Relaxed crystal structures

Os2AuAl3 (P4/mmm), relaxed in r2SCAN:
{"group": "P4/mmm", "cell": {"a": 3.091, "c": 8.908}, "sites": [["Al", "1a", 0, 0, 0], ["Os", "2h", 0.5, 0.5, 0.1673], ["Al", "2g", 0, 0, 0.3117], ["Au", "1d", 0.5, 0.5, 0.5]]}

Ru3ZnGaAl3 (P4mm), relaxed in r2SCAN:
{"group": "P4mm", "cell": {"a": 3.094, "c": 11.396}, "sites": [["Zn", "1b", 0.5, 0.5, 0], ["Al", "1a", 0, 0, 0.1347], ["Ru", "1b", 0.5, 0.5, 0.239], ["Al", "1a", 0, 0, 0.376], ["Ru", "1b", 0.5, 0.5, 0.4992], ["Al", "1a", 0, 0, 0.6234], ["Ru", "1b", 0.5, 0.5, 0.7596], ["Ga", "1a", 0, 0, 0.8682]]}

Pt3Ga2Al2 (R-3m), relaxed in r2SCAN:
{"group": "R-3m", "cell": {"a": 4.275, "c": 20.791}, "sites": [["Pt", "3a", 0, 0, 0], ["Ga", "6c", 0, 0, 0.13], ["Pt", "6c", 0, 0, 0.2513], ["Al", "6c", 0, 0, 0.3792]]}

Os2AgGaAl2 (P4mm), relaxed in r2SCAN:
{"group": "P4mm", "cell": {"a": 3.094, "c": 9.023}, "sites": [["Al", "1a", 0, 0, 0], ["Os", "1b", 0.5, 0.5, 0.1657], ["Al", "1a", 0, 0, 0.3053], ["Ag", "1b", 0.5, 0.5, 0.4966], ["Ga", "1a", 0, 0, 0.6897], ["Os", "1b", 0.5, 0.5, 0.8329]]}

Re2ZnAl2Si (P4mm), relaxed in r2SCAN:
{"group": "P4mm", "cell": {"a": 3.173, "c": 8.31}, "sites": [["Al", "1a", 0, 0, 0], ["Re", "1b", 0.5, 0.5, 0.1733], ["Al", "1a", 0, 0, 0.3266], ["Zn", "1b", 0.5, 0.5, 0.4968], ["Si", "1a", 0, 0, 0.6747], ["Re", "1b", 0.5, 0.5, 0.8101]]}

Re2Al2Si (I4mm), no spin, relaxed in r2SCAN:
{"group": "I4mm", "cell": {"a": 3.131, "c": 13.99}, "sites": [["Al", "2a", 0, 0, 0], ["Al", "2a", 0, 0, 0.1993], ["Re", "2a", 0, 0, 0.3885], ["Re", "2a", 0, 0, 0.6054], ["Si", "2a", 0, 0, 0.8016]]}

Ru2CuAl3 (P4/mmm), relaxed in LDA:
{"group": "P4/mmm", "cell": {"a": 3.006, "c": 8.487}, "sites": [["Al", "1a", 0, 0, 0], ["Ru", "2h", 0.5, 0.5, 0.175], ["Al", "2g", 0, 0, 0.3278], ["Cu", "1d", 0.5, 0.5, 0.5]]}

Ru2AuAl3 (Cmmm), relaxed in r2SCAN:
{"group": "Cmmm", "cell": {"a": 12.735, "b": 4.205, "c": 3.11}, "sites": [["Au", "2a", 0, 0, 0], ["Al", "2c", 0.5, 0, 0.5], ["Ru", "4g", 0.3396, 0, 0], ["Al", "4h", 0.1789, 0, 0.5]]}

Ru2AuAl3 (P-3m1), relaxed in r2SCAN:
{"group": "P-3m1", "cell": {"a": 4.278, "c": 5.234}, "sites": [["Au", "1a", 0, 0, 0], ["Al", "1b", 0, 0, 0.5], ["Ru", "2d", "1/3", "2/3", 0.3262], ["Al", "2d", "1/3", "2/3", 0.8087]]}
